Relaxed surfaces of SrLa2Cu6 (P6/mmm)

Miller indices refer to the conventional cell with roughly a = 7.3 Å, c = 3.8 Å. A slab's termination, or an adsorbate's site, needn't be the most stable one. Unless it was free, the lattice is the bulk crystal's, which may come from another functional.

A (11-21) slab with Cu6Sr6 beyond the crystal's formula (Cu24La6Sr9), relaxed in LDA:
39
Lattice="8.2126 0 0 -1.4432 8.0848 0 0 0 26.1719" pbc="T T F"
Sr 4.925 2.642 7.821
Sr 1.736 5.313 7.821
Sr 6.75 8.062 7.806
Cu 3.077 0.219 8.357
Cu -0.325 3.068 8.357
Cu 4.809 5.743 8.408
Cu 6.9 1.708 9.991
Cu 3.715 4.437 10.013
Cu 0.469 7.093 9.991
Sr 1.755 2.096 10.412
La 6.75 4.792 10.457
La 3.531 7.487 10.457
Cu 6.53 7.799 10.838
Cu 4.799 2.442 10.88
Cu 1.561 5.154 10.88
Cu 3.727 1.167 12.637
Cu 0.494 3.874 12.637
Cu 5.51 6.581 12.634
La 6.786 1.532 13.086
Sr 3.551 4.241 13.086
La 0.316 6.95 13.086
Cu 1.591 1.901 13.538
Cu 6.608 4.608 13.535
Cu 3.375 7.315 13.535
Cu 0.571 0.682 15.334
Cu 5.541 3.328 15.292
Cu 2.302 6.04 15.292
La 3.57 0.995 15.715
La 0.352 3.689 15.715
Sr 5.346 6.385 15.76
Cu 6.633 1.388 16.181
Cu 3.386 4.044 16.159
Cu 0.201 6.773 16.181
Cu 5.468 0.178 17.815
Cu 2.293 2.738 17.764
Cu -0.786 5.414 17.815
Sr 0.351 0.419 18.366
Sr 5.366 3.169 18.351
Sr 2.176 5.839 18.351

A (11-21) slab with Cu4La6Sr5 beyond the crystal's formula (Cu46La20Sr12), relaxed in LDA:
78
Lattice="10.5446 0 0 0 12.5936 0 0 0 31.4378" pbc="T T F"
Sr 10.442 0 7.996
Cu 0.547 2.083 10.132
Cu 0.547 10.511 10.132
Sr 8.027 6.297 10.397
Sr 2.849 0 10.451
La 8.129 2.057 10.66
La 2.543 4.134 10.671
La 2.543 8.46 10.671
La 8.129 10.537 10.66
Cu 10.251 0 10.885
Cu 10.185 4.101 10.964
Cu 10.185 8.492 10.964
Cu 3.301 6.297 12.508
Cu 3.295 2.118 12.619
Cu 8.442 4.227 12.582
Cu 8.442 8.367 12.582
Cu 3.295 10.475 12.619
Cu 8.571 0 12.651
Sr 5.545 0 13.083
La 0.28 2.105 13.139
La 5.478 4.207 13.121
Sr 0.208 6.297 13.085
La 5.478 8.386 13.121
La 0.28 10.489 13.139
Cu 2.501 0 13.51
Cu 7.735 2.127 13.527
Cu 2.475 4.204 13.523
Cu 7.645 6.297 13.459
Cu 2.475 8.389 13.523
Cu 7.735 10.467 13.527
Cu 6.063 6.297 15.245
Cu 0.843 0 15.29
Cu 6.054 2.115 15.262
Cu 0.828 4.2 15.326
Cu 0.828 8.393 15.326
Cu 6.054 10.479 15.262
Sr 8.296 0 15.719
La 3.024 2.08 15.719
La 8.296 4.22 15.719
Sr 3.024 6.297 15.719
La 8.296 8.373 15.719
La 3.024 10.514 15.719
Cu 5.206 0 16.148
Cu 5.221 4.2 16.112
Cu 5.221 8.393 16.112
Cu 10.539 2.115 16.176
Cu 10.53 6.297 16.193
Cu 10.539 10.479 16.176
Cu 3.547 0 17.928
Cu 8.858 2.127 17.911
Cu 3.573 4.204 17.915
Cu 3.573 8.389 17.915
Cu 8.858 10.467 17.911
Cu 8.948 6.297 17.979
La 5.769 2.105 18.298
La 0.571 4.207 18.316
La 0.571 8.386 18.316
La 5.769 10.489 18.298
Sr 0.504 0 18.355
Sr 5.84 6.297 18.352
Cu 8.022 0 18.787
Cu 2.753 2.118 18.819
Cu 2.753 10.475 18.819
Cu 8.151 4.227 18.855
Cu 2.747 6.297 18.93
Cu 8.151 8.367 18.855
Cu 6.407 4.101 20.474
Cu 6.407 8.492 20.474
Cu 6.342 0 20.553
La 8.464 2.057 20.778
La 3.506 4.134 20.767
La 3.506 8.46 20.767
La 8.464 10.537 20.778
Sr 3.199 0 20.987
Sr 8.566 6.297 21.041
Cu 5.501 2.083 21.306
Cu 5.501 10.511 21.306
Sr 6.151 0 23.442

A (11-21) slab with Cu2La4Sr4 beyond the crystal's formula (Cu50La20Sr12), relaxed in LDA:
82
Lattice="10.5446 0 0 0 12.5936 0 0 0 31.4378" pbc="T T F"
Sr 10.457 0 8.018
Cu 0.569 2.1 10.165
Cu 0.574 6.297 10.244
Cu 0.569 10.494 10.165
Sr 7.957 6.297 10.352
Sr 2.853 0 10.451
La 2.658 4.23 10.619
La 2.658 8.364 10.619
La 8.169 2.075 10.656
La 8.169 10.519 10.656
Cu 10.28 0 10.9
Cu 10.232 4.183 10.875
Cu 10.232 8.411 10.875
Cu 4.887 6.297 10.968
Cu 8.582 0 12.644
Cu 3.29 2.13 12.613
Cu 8.497 4.213 12.557
Cu 8.497 8.38 12.557
Cu 3.29 10.464 12.613
Cu 3.242 6.297 12.661
Sr 5.549 0 13.078
La 0.286 2.118 13.146
La 5.506 4.209 13.071
Sr 0.189 6.297 13.141
La 5.506 8.385 13.071
La 0.286 10.476 13.146
Cu 7.661 6.297 13.428
Cu 2.498 0 13.492
Cu 7.756 2.128 13.521
Cu 7.756 10.465 13.521
Cu 2.465 4.181 13.556
Cu 2.465 8.413 13.556
Cu 6.058 6.297 15.195
Cu 0.842 0 15.287
Cu 6.065 2.107 15.253
Cu 6.065 10.487 15.253
Cu 0.82 4.193 15.36
Cu 0.82 8.4 15.36
Sr 8.296 0 15.719
La 3.024 2.07 15.719
La 8.296 4.22 15.719
Sr 3.024 6.297 15.719
La 8.296 8.373 15.719
La 3.024 10.524 15.719
Cu 5.228 4.193 16.077
Cu 5.228 8.4 16.077
Cu 5.206 0 16.151
Cu 10.528 2.107 16.185
Cu 10.535 6.297 16.243
Cu 10.528 10.487 16.185
Cu 3.551 0 17.946
Cu 8.837 2.128 17.917
Cu 3.583 4.181 17.882
Cu 3.583 8.413 17.882
Cu 8.837 10.465 17.917
Cu 8.932 6.297 18.01
La 5.762 2.118 18.292
Sr 5.859 6.297 18.297
La 5.762 10.476 18.292
Sr 0.499 0 18.36
La 0.542 4.209 18.367
La 0.542 8.385 18.367
Cu 8.01 0 18.794
Cu 2.758 2.13 18.825
Cu 2.807 6.297 18.777
Cu 2.758 10.464 18.825
Cu 8.096 4.213 18.88
Cu 8.096 8.38 18.88
Cu 6.313 0 20.538
Cu 1.161 6.297 20.469
Cu 6.361 4.183 20.563
Cu 6.361 8.411 20.563
La 8.424 2.075 20.782
La 3.39 4.23 20.819
La 3.39 8.364 20.819
La 8.424 10.519 20.782
Sr 3.195 0 20.986
Sr 8.636 6.297 21.086
Cu 5.474 6.297 21.194
Cu 5.479 2.1 21.273
Cu 5.479 10.494 21.273
Sr 6.136 0 23.42

A (11-21) slab with Cu12Sr6 beyond the crystal's formula (Cu24La4Sr8), relaxed in LDA:
36
Lattice="8.2126 0 0 -1.4432 8.0848 0 0 0 24.4334" pbc="T T F"
Cu 0.1 0.119 7.964
Cu 5.138 2.856 8.105
Cu 1.908 5.56 8.105
Sr 4.947 5.908 8.144
Sr 3.142 0.534 8.171
Sr -0.026 3.187 8.171
Cu 6.217 0.877 8.72
Cu -0.229 6.275 8.72
Cu 3.039 3.629 8.794
Cu 6.889 4.951 10.387
Cu 3.664 7.651 10.387
Cu 1.948 2.327 10.455
La 4.978 2.641 10.916
La 1.725 5.365 10.916
Sr 6.743 8.053 10.892
Cu 3.026 0.329 11.308
Cu -0.208 3.037 11.308
Cu 4.753 5.677 11.268
Cu 6.962 1.792 13.126
Cu 0.54 7.168 13.126
Cu 3.791 4.528 13.165
Sr 1.802 2.152 13.542
La 6.82 4.84 13.518
La 3.566 7.564 13.518
Cu 4.881 2.554 14.047
Cu 1.656 5.254 14.047
Cu 6.597 7.879 13.978
Cu 5.506 6.576 15.64
Cu 3.771 1.243 15.713
Cu 0.561 3.931 15.713
Sr 6.846 1.586 16.263
Sr 3.598 4.297 16.29
Cu 6.636 4.645 16.329
Sr 0.358 7.018 16.263
Cu 3.406 7.349 16.329
Cu 1.675 2.001 16.47
